Relaxed structures: R3m InSe(0001) on I4/mmm Nd2O2Te(101)

4 cells of InSe(0001) on 2 of Nd2O2Te(101), with [1-210] along [010]; the film is strained by +0.6% and −3.2% in the plane and +1.0% along its normal. The learned potential PET-MAD placed the film on the substrate, for up to three pairs of terminations. DFT then relaxed up to 6 Å on each side of the interface, with the rest of the substrate held and the rest of the film rigid, and the same atoms of each slab alone.

The interface (24 In, 20 Nd, 20 O, 24 Se and 10 Te atoms), relaxed in r2SCAN+rVV10:
98
Lattice="4.0456 0 0 0 13.4838 0 0 0 57.6" pbc="T T F"
Nd 0 0.421 7.164
Nd 2.023 7.163 7.164
O 2.023 1.435 7.304
O 0 8.177 7.304
Te 0.001 4.731 8.245
Te 2.023 11.473 8.245
O 0.001 1.111 9.286
O 2.023 7.853 9.286
Nd 2.023 2.293 9.559
Nd 0 9.035 9.559
Nd 2.023 6.123 10.929
Nd 0 12.864 10.929
O 2.023 0.567 11.236
O 0 7.309 11.236
Te 0 3.641 12.255
Te 2.023 10.383 12.255
O 2.023 6.709 13.219
O 0 13.451 13.219
Nd 2.023 1.078 13.569
Nd 0 7.82 13.569
Nd 2.023 4.99 14.799
Nd 0 11.732 14.799
O 0 6.102 15.149
O 2.023 12.844 15.149
Te 0 2.428 16.114
Te 2.023 9.169 16.114
O 2.023 5.495 17.079
O 0 12.237 17.079
Nd 0 6.607 17.428
Nd 2.023 13.348 17.428
Nd 2.023 3.777 18.659
Nd 0 10.519 18.659
O 0 4.888 19.008
O 2.023 11.63 19.008
Te 0 1.214 19.973
Te 2.023 7.956 19.973
O 0.001 11.023 20.942
O 2.023 4.271 20.96
Nd 2.024 12.183 21.241
Nd 0 5.429 21.259
Nd 0.002 9.352 22.645
Nd 2.022 2.617 22.68
O 2.024 10.476 22.833
O 4.045 3.75 22.893
Te 0 0.127 23.846
Te 2.023 6.852 23.85
O 0.003 10.215 24.841
O 2.021 3.436 24.884
Nd 2.026 11.249 24.914
Nd 4.044 4.473 24.988
Se 3.983 2.142 27.786
Se 3.974 8.855 27.84
Se 1.957 5.492 27.894
Se 1.956 12.25 28
In 1.959 1.143 29.158
In 3.98 4.362 29.218
In 1.953 7.799 29.176
In 3.979 11.073 29.235
In 1.956 1.041 31.966
In 3.978 4.405 31.993
In 1.956 7.777 31.969
In 3.979 11.14 31.999
Se 3.979 2.122 33.275
Se 1.956 5.493 33.275
Se 3.979 8.864 33.275
Se 1.956 12.235 33.275
Se 1.955 3.236 36.411
Se 3.977 6.607 36.411
Se 1.955 9.978 36.411
Se 3.977 13.349 36.411
In 3.977 2.146 37.71
In 1.954 5.517 37.71
In 3.977 8.888 37.71
In 1.954 12.259 37.71
In 3.979 2.156 40.496
In 1.956 5.527 40.496
In 3.979 8.898 40.496
In 1.956 12.268 40.496
Se 1.956 3.246 41.794
Se 3.979 6.617 41.794
Se 1.956 9.987 41.794
Se 3.979 13.358 41.794
Se 1.955 0.989 44.931
Se 3.977 4.36 44.931
Se 1.955 7.731 44.931
Se 3.977 11.102 44.931
In 1.954 3.27 46.229
In 3.977 6.641 46.229
In 1.954 10.012 46.229
In 3.977 13.383 46.229
In 1.964 3.271 49.022
In 3.987 6.641 49.022
In 1.964 10.012 49.022
In 3.987 13.383 49.022
Se 1.964 0.99 50.32
Se 3.986 4.361 50.32
Se 1.964 7.732 50.32
Se 3.986 11.102 50.32

The slab of I4/mmm Nd2O2Te(101) alone (20 Nd, 20 O and 10 Te atoms), relaxed in r2SCAN+rVV10:
50
Lattice="4.0456 0 0 0 13.4838 0 0 0 32" pbc="T T F"
Nd 0 0.421 7.046
Nd 2.023 7.163 7.046
O 2.023 1.435 7.186
O 0 8.177 7.186
Te 0.001 4.731 8.127
Te 2.023 11.473 8.127
O 0.001 1.111 9.168
O 2.023 7.853 9.168
Nd 2.023 2.293 9.441
Nd 0 9.035 9.441
Nd 2.023 6.123 10.81
Nd 0 12.864 10.81
O 2.023 0.567 11.118
O 0 7.309 11.118
Te 0 3.641 12.137
Te 2.023 10.383 12.137
O 2.023 6.709 13.101
O 0 13.451 13.101
Nd 2.023 1.078 13.451
Nd 0 7.82 13.451
Nd 2.023 4.99 14.681
Nd 0 11.732 14.681
O 0 6.102 15.031
O 2.023 12.844 15.031
Te 0 2.428 15.996
Te 2.023 9.169 15.996
O 2.023 5.495 16.961
O 0 12.237 16.961
Nd 0 6.607 17.31
Nd 2.023 13.348 17.31
Nd 2.023 3.777 18.541
Nd 0 10.519 18.541
O 0 4.888 18.89
O 2.023 11.63 18.89
Te 0 1.214 19.855
Te 2.023 7.956 19.855
O 2.023 4.274 20.835
O 0 11.016 20.835
Nd 0 5.444 21.122
Nd 2.023 12.185 21.122
Nd 2.023 2.606 22.53
Nd 0 9.348 22.53
O 0 3.738 22.738
O 2.023 10.48 22.738
Te 0 0.11 23.716
Te 2.023 6.851 23.716
O 2.023 3.468 24.748
O 0.001 10.21 24.748
Nd 0 4.495 24.792
Nd 2.023 11.237 24.792

The strained slab of R3m InSe(0001) alone (24 In and 24 Se atoms), relaxed in r2SCAN+rVV10:
48
Lattice="4.0456 0 0 0 13.4838 0 0 0 35.84" pbc="T T F"
Se 3.98 2.133 6.705
Se 1.958 5.503 6.705
Se 3.981 8.874 6.706
Se 1.957 12.245 6.705
In 1.957 1.042 8.005
In 3.98 4.414 8.006
In 1.958 7.785 8.005
In 3.98 11.155 8.005
In 1.952 1.039 10.794
In 3.976 4.41 10.794
In 1.953 7.782 10.794
In 3.976 11.153 10.794
Se 3.975 2.129 12.09
Se 1.952 5.5 12.09
Se 3.975 8.871 12.09
Se 1.952 12.242 12.09
Se 1.951 3.244 15.227
Se 3.974 6.615 15.227
Se 1.951 9.985 15.227
Se 3.974 13.356 15.227
In 3.974 2.154 16.525
In 1.951 5.524 16.525
In 3.974 8.895 16.525
In 1.951 12.266 16.525
In 3.976 2.163 19.311
In 1.953 5.534 19.311
In 3.976 8.905 19.311
In 1.953 12.276 19.311
Se 1.952 3.253 20.61
Se 3.975 6.624 20.61
Se 1.952 9.995 20.61
Se 3.975 13.366 20.61
Se 1.951 0.996 23.746
Se 3.974 4.367 23.746
Se 1.951 7.738 23.746
Se 3.974 11.109 23.746
In 1.951 3.277 25.044
In 3.974 6.648 25.044
In 1.951 10.019 25.044
In 3.974 13.39 25.044
In 1.96 3.278 27.837
In 3.983 6.649 27.837
In 1.96 10.02 27.837
In 3.983 13.391 27.837
Se 1.96 0.997 29.135
Se 3.983 4.368 29.135
Se 1.96 7.739 29.135
Se 3.983 11.11 29.135
